Relaxed structures from a DFT study of Ta on Si's site in SiGe (F-43m); an ordered alloy

They can include metastable forms, forms that only their symmetry keeps from distorting, and reference structures, such as a clean host or a free molecule. Many lattices were held, and may come from another functional. Learned potentials proposed many of the starting structures, and made any amorphous part.

A supercell with the defect (108 Ge, 107 Si and 1 Ta atoms, charge +1), relaxed in r2SCAN:
216
Lattice="-0.0001 0 -16.6403 16.6402 0 0.0001 0 -16.6402 0" pbc="T T T"
Ge 2.83 -13.798 -16.633
Ge 16.615 -5.629 -16.617
Ge 5.553 -5.547 -16.638
Ge 13.78 -2.822 -16.608
Si 1.438 -15.308 -15.413
Si 6.925 -15.252 -15.255
Si 12.501 -15.245 -15.295
Si 9.713 -12.488 -15.26
Si 15.27 -12.497 -15.271
Si 1.388 -9.712 -15.254
Si 6.948 -9.702 -15.252
Si 12.479 -9.723 -15.254
Si 4.185 -6.957 -15.27
Si 6.937 -4.161 -15.253
Si 4.14 -1.397 -15.278
Si 9.703 -1.383 -15.255
Si 4.19 -12.437 -15.237
Si 15.216 -6.968 -15.214
Si 9.702 -6.942 -15.249
Si 1.368 -4.245 -15.152
Si 12.436 -4.206 -15.212
Si 15.251 -1.398 -15.246
Ge 0.039 -13.931 -13.961
Ge 2.772 -16.63 -13.908
Ge 8.317 -16.637 -13.869
Ge 13.862 -16.608 -13.867
Ge 5.547 -13.864 -13.864
Ge 11.108 -13.872 -13.878
Ge 2.779 -11.086 -13.858
Ge 8.325 -11.101 -13.868
Ge 13.879 -11.109 -13.879
Ge 0.004 -8.336 -13.859
Ge 5.557 -8.328 -13.856
Ge 11.09 -8.334 -13.868
Ge 8.321 -5.549 -13.863
Ge 5.548 -2.765 -13.884
Ge 11.077 -2.773 -13.857
Ge 2.845 -5.601 -13.819
Ge 13.84 -5.575 -13.839
Ge 16.605 -2.819 -13.774
Si 4.153 -15.26 -12.491
Si 9.713 -15.254 -12.489
Si 15.293 -15.248 -12.504
Si 1.394 -12.522 -12.523
Si 6.935 -12.483 -12.479
Si 12.487 -12.483 -12.488
Si 4.161 -9.703 -12.469
Si 9.704 -9.713 -12.479
Si 15.253 -9.724 -12.479
Si 12.46 -6.959 -12.461
Si 1.376 -6.944 -12.468
Si 6.934 -6.93 -12.474
Si 9.696 -4.163 -12.467
Si 4.18 -4.133 -12.469
Si 1.397 -1.37 -12.491
Si 6.93 -1.383 -12.483
Si 12.484 -1.401 -12.485
Si 15.213 -4.208 -12.434
Ge 5.544 -16.638 -11.097
Ge 2.777 -13.873 -11.098
Ge 8.326 -13.869 -11.095
Ge 13.877 -13.874 -11.11
Ge 0.01 -11.126 -11.119
Ge 5.549 -11.096 -11.09
Ge 11.096 -11.098 -11.096
Ge 2.781 -8.315 -11.083
Ge 8.32 -8.323 -11.09
Ge 13.868 -8.334 -11.09
Ge 0.004 -5.558 -11.073
Ge 11.086 -5.551 -11.087
Ge 5.551 -5.543 -11.085
Ge 2.772 -2.766 -11.092
Ge 8.31 -2.77 -11.087
Ge 13.858 -2.773 -11.077
Ge 0.004 -0.003 -11.094
Ge 11.089 0.001 -11.091
Si 1.389 -15.253 -9.706
Si 6.933 -15.254 -9.709
Si 12.487 -15.255 -9.716
Si 4.159 -12.484 -9.708
Si 9.708 -12.481 -9.709
Si 15.259 -12.489 -9.715
Si 1.385 -9.718 -9.723
Si 6.932 -9.706 -9.705
Si 12.479 -9.713 -9.705
Si 4.158 -6.917 -9.693
Si 9.699 -6.933 -9.7
Si 15.249 -6.944 -9.703
Si 1.387 -4.152 -9.702
Si 12.467 -4.162 -9.698
Si 6.924 -4.148 -9.69
Si 4.159 -1.38 -9.703
Si 9.69 -1.386 -9.692
Si 15.254 -1.384 -9.704
Ge 13.869 -16.636 -8.319
Ge 0.003 -13.87 -8.319
Ge 5.549 -13.871 -8.319
Ge 11.095 -13.869 -8.326
Ge 2.775 -11.09 -8.328
Ge 8.322 -11.093 -8.321
Ge 13.868 -11.102 -8.326
Ge 0.002 -8.326 -8.328
Ge 5.548 -8.315 -8.318
Ge 11.09 -8.323 -8.32
Ge 2.774 -5.527 -8.301
Ge 8.315 -5.544 -8.315
Ge 13.864 -5.548 -8.322
Ge 0.002 -2.768 -8.317
Ge 5.531 -2.765 -8.296
Ge 11.087 -2.771 -8.311
Ge 2.772 0.002 -8.315
Ge 8.288 0 -8.289
Si 4.156 -15.25 -6.926
Si 9.707 -15.254 -6.934
Si 15.253 -15.252 -6.927
Si 1.384 -12.465 -6.946
Si 6.935 -12.48 -6.936
Si 12.478 -12.483 -6.937
Si 4.16 -9.703 -6.938
Si 9.704 -9.705 -6.932
Si 15.253 -9.704 -6.948
Si 1.388 -6.934 -6.938
Si 6.926 -6.924 -6.927
Si 12.474 -6.93 -6.935
Si 15.252 -4.16 -6.94
Si 4.139 -4.131 -6.893
Si 9.689 -4.148 -6.926
Si 1.379 -1.376 -6.922
Si 6.873 -1.37 -6.874
Si 12.481 -1.382 -6.932
Ge 2.78 -13.839 -5.568
Ge 0 -11.076 -5.563
Ge 5.552 -11.086 -5.552
Ge 13.857 -8.329 -5.558
Ge 11.085 -5.543 -5.551
Ge 16.637 -5.547 -5.554
Ge 13.884 -2.764 -5.551
Ge 0.011 -16.621 -5.532
Ge 11.096 -16.638 -5.544
Ge 8.319 -13.871 -5.549
Ge 13.864 -13.863 -5.548
Ge 11.09 -11.096 -5.549
Ge 2.775 -8.317 -5.549
Ge 8.319 -8.315 -5.547
Ge 5.538 -5.537 -5.538
Ge 8.296 -2.765 -5.53
Ge 2.741 -2.742 -5.491
Ge 5.447 -0.002 -5.449
Si 12.489 -15.258 -4.156
Si 1.392 -15.191 -4.174
Si 6.922 -15.25 -4.158
Si 4.166 -12.467 -4.168
Si 9.707 -12.484 -4.16
Si 15.237 -12.439 -4.189
Si 1.39 -9.703 -4.168
Si 6.937 -9.703 -4.161
Si 12.47 -9.704 -4.161
Si 15.27 -6.957 -4.186
Si 4.158 -6.932 -4.159
Si 9.694 -6.917 -4.158
Si 12.467 -4.13 -4.182
Si 9.7 -1.379 -4.159
Si 1.355 -4.164 -4.135
Si 6.893 -4.132 -4.14
Si 15.278 -1.397 -4.142
Si 3.981 -1.325 -3.983
Ge 13.815 -5.601 -2.85
Ge 8.312 -16.638 -2.772
Ge 13.907 -16.629 -2.775
Ge 11.098 -13.872 -2.776
Ge 5.563 -13.841 -2.781
Ge 16.632 -13.8 -2.829
Ge 2.779 -11.084 -2.779
Ge 8.328 -11.09 -2.776
Ge 13.86 -11.086 -2.778
Ge -0.001 -8.328 -2.774
Ge 5.549 -8.316 -2.775
Ge 11.084 -8.315 -2.781
Ge 2.773 -5.542 -2.772
Ge 8.302 -5.527 -2.773
Ge 11.092 -2.765 -2.771
Ge 0.082 -2.701 -2.716
Ge 5.489 -2.744 -2.741
Ge 2.526 -16.519 -2.541
Si 9.705 -15.254 -1.391
Si 15.406 -15.309 -1.436
Si 4.164 -15.195 -1.397
Si 1.397 -12.469 -1.399
Si 6.944 -12.467 -1.386
Si 12.521 -12.52 -1.394
Si 4.168 -9.704 -1.392
Si 9.722 -9.717 -1.384
Si 15.253 -9.711 -1.388
Si 1.398 -6.945 -1.397
Si 6.937 -6.934 -1.388
Si 12.469 -6.942 -1.375
Si 4.133 -4.166 -1.355
Si 9.701 -4.151 -1.388
Si 15.162 -4.248 -1.378
Si 6.919 -1.377 -1.379
Si 12.494 -1.37 -1.4
Ge 0.597 -0.083 -0.598
Ge 2.708 -2.698 -0.087
Ta 0.122 -2.641 -0.13
Ge 5.528 -16.622 -0.011
Ge 8.319 -13.871 -0.001
Ge 13.96 -13.928 -0.04
Ge 0.007 -11.095 -0.006
Ge 5.566 -11.075 0.001
Ge 11.119 -11.124 -0.01
Ge 2.776 -8.329 0.002
Ge 8.328 -8.324 -0.002
Ge 13.861 -8.334 -0.002
Ge 11.074 -5.555 -0.003
Ge 8.316 -2.768 -0.001
Ge 11.094 -0.003 -0.004
